Relaxed crystal structures

C7N2S2F5 (C2/c), relaxed in r2SCAN+rVV10:
{"group": "C2/c", "cell": {"a": 17.575, "b": 10.554, "c": 10.891, "beta": 124.99}, "sites": [["C", "8f", 0.0933, 0.1565, 0.4188], ["C", "8f", 0.098, 0.0255, 0.4156], ["C", "8f", 0.1157, 0.3734, 0.3475], ["C", "8f", 0.1271, 0.2345, 0.3562], ["C", "8f", 0.1398, 0.0312, 0.8539], ["C", "8f", 0.1699, 0.1737, 0.2963], ["C", "8f", 0.1761, 0.043, 0.2945], ["N", "8f", 0.1051, 0.4327, 0.2306], ["N", "8f", 0.1174, 0.4341, 0.4566], ["S", "8f", 0.0983, 0.4142, 0.7342], ["S", "8f", 0.1078, 0.4126, 0.9368], ["F", "8f", 0.0506, 0.2047, 0.4771], ["F", "8f", 0.0599, 0.0474, 0.9665], ["F", "8f", 0.1442, 0.1568, 0.8505], ["F", "8f", 0.2085, 0.2392, 0.2413], ["F", "8f", 0.217, 0.0118, 0.7369]]}

Cs2MnAl(CN)6 (Fm-3m), relaxed in r2SCAN+rVV10:
{"group": "Fm-3m", "cell": {"a": 10.039}, "sites": [["Mn", "4a", 0, 0, 0], ["Al", "4b", 0.5, 0.5, 0.5], ["Cs", "8c", 0.25, 0.25, 0.25], ["C", "24e", 0.1881, 0, 0], ["N", "24e", 0.3052, 0, 0]]}

BC2N (Pmm2), relaxed in r2SCAN+rVV10:
{"group": "Pmm2", "cell": {"a": 2.532, "b": 7.636, "c": 3.593}, "sites": [["C", "1a", 0, 0, 0], ["C", "1c", 0.5, 0, 0.2485], ["C", "2h", 0.5, 0.1635, 0.5083], ["C", "2g", 0, 0.1641, 0.7537], ["B", "2g", 0, 0.3318, 0.0199], ["N", "2h", 0.5, 0.3317, 0.2762], ["B", "1d", 0.5, 0.5, 0.531], ["N", "1b", 0, 0.5, 0.7795]]}

BeCN2 (Cmc21), relaxed in r2SCAN+rVV10:
{"group": "Cmc2_1", "cell": {"a": 2.948, "b": 9.568, "c": 4.248}, "sites": [["Be", "4a", 0, 0.2147, 0], ["C", "4a", 0, 0.0627, 0.4991], ["N", "4a", 0, 0.0558, 0.1724], ["N", "4a", 0, 0.1919, 0.6155]]}

Be4AlC2N (P3m1), relaxed in r2SCAN+rVV10:
{"group": "P3m1", "cell": {"a": 3.05, "c": 7.623}, "sites": [["C", "1a", 0, 0, 0], ["Be", "1b", "1/3", "2/3", 0.0764], ["Be", "1a", 0, 0, 0.2407], ["C", "1b", "1/3", "2/3", 0.3281], ["Al", "1c", "2/3", "1/3", 0.4557], ["N", "1c", "2/3", "1/3", 0.6943], ["Be", "1a", 0, 0, 0.7414], ["Be", "1c", "2/3", "1/3", 0.9146]]}

MgBe12C5N2 (R-3m), relaxed in r2SCAN+rVV10:
{"group": "R-3m", "cell": {"a": 3.024, "c": 52.532}, "sites": [["Mg", "3b", 0, 0, 0.5], ["C", "3a", 0, 0, 0], ["C", "6c", 0, 0, 0.3809], ["C", "6c", 0, 0, 0.2381], ["N", "6c", 0, 0, 0.1403], ["Be", "6c", 0, 0, 0.3452], ["Be", "6c", 0, 0, 0.0357], ["Be", "6c", 0, 0, 0.2739], ["Be", "6c", 0, 0, 0.4166], ["Be", "6c", 0, 0, 0.107], ["Be", "6c", 0, 0, 0.2023]]}

MgBe12C5N2 (R-3m), relaxed in r2SCAN+rVV10:
{"group": "R-3m", "cell": {"a": 3.024, "c": 105.044}, "sites": [["Mg", "6c", 0, 0, 0.4762], ["C", "6c", 0, 0, 0.3452], ["C", "6c", 0, 0, 0.0357], ["C", "6c", 0, 0, 0.2738], ["C", "6c", 0, 0, 0.4166], ["C", "6c", 0, 0, 0.1071], ["N", "6c", 0, 0, 0.2037], ["N", "6c", 0, 0, 0.156], ["Be", "6c", 0, 0, 0.3274], ["Be", "6c", 0, 0, 0.0178], ["Be", "6c", 0, 0, 0.3631], ["Be", "6c", 0, 0, 0.2917], ["Be", "6c", 0, 0, 0.0536], ["Be", "6c", 0, 0, 0.3988], ["Be", "6c", 0, 0, 0.256], ["Be", "6c", 0, 0, 0.0892], ["Be", "6c", 0, 0, 0.4345], ["Be", "6c", 0, 0, 0.2203], ["Be", "6c", 0, 0, 0.125], ["Be", "6c", 0, 0, 0.1727]]}

MgBe12C5N2 (P-3m1), relaxed in r2SCAN+rVV10:
{"group": "P-3m1", "cell": {"a": 3.024, "c": 52.52}, "sites": [["Mg", "1b", 0, 0, 0.5], ["Mg", "2c", 0, 0, 0.4047], ["C", "1a", 0, 0, 0], ["C", "2d", "1/3", "2/3", 0.0476], ["C", "2d", "1/3", "2/3", 0.9048], ["C", "2c", 0, 0, 0.1428], ["C", "2d", "1/3", "2/3", 0.1904], ["C", "2d", "1/3", "2/3", 0.762], ["C", "2c", 0, 0, 0.2856], ["C", "2d", "1/3", "2/3", 0.3332], ["N", "2d", "1/3", "2/3", 0.6217], ["N", "2d", "1/3", "2/3", 0.4311], ["N", "2d", "1/3", "2/3", 0.5264], ["Be", "2d", "1/3", "2/3", 0.0119], ["Be", "2c", 0, 0, 0.0357], ["Be", "2d", "1/3", "2/3", 0.9405], ["Be", "2d", "1/3", "2/3", 0.0833], ["Be", "2c", 0, 0, 0.1071], ["Be", "2d", "1/3", "2/3", 0.8691], ["Be", "2d", "1/3", "2/3", 0.1547], ["Be", "2c", 0, 0, 0.1785], ["Be", "2d", "1/3", "2/3", 0.7977], ["Be", "2d", "1/3", "2/3", 0.2261], ["Be", "2c", 0, 0, 0.2498], ["Be", "2d", "1/3", "2/3", 0.7263], ["Be", "2d", "1/3", "2/3", 0.2974], ["Be", "2c", 0, 0, 0.3213], ["Be", "2d", "1/3", "2/3", 0.655], ["Be", "2d", "1/3", "2/3", 0.369], ["Be", "2d", "1/3", "2/3", 0.5597], ["Be", "2d", "1/3", "2/3", 0.4644]]}

MgBe12C5N2 (I-4m2), relaxed in r2SCAN+rVV10:
{"group": "I-4m2", "cell": {"a": 3.043, "c": 31.048}, "sites": [["Mg", "2a", 0, 0, 0], ["N", "4f", 0, 0.5, 0.0471], ["C", "4f", 0, 0.5, 0.8891], ["C", "4f", 0, 0.5, 0.1805], ["C", "2d", 0, 0.5, 0.75], ["Be", "4e", 0, 0, 0.0781], ["Be", "4e", 0, 0, 0.4262], ["Be", "4e", 0, 0, 0.1462], ["Be", "4e", 0, 0, 0.3549], ["Be", "4e", 0, 0, 0.2154], ["Be", "4e", 0, 0, 0.285]]}
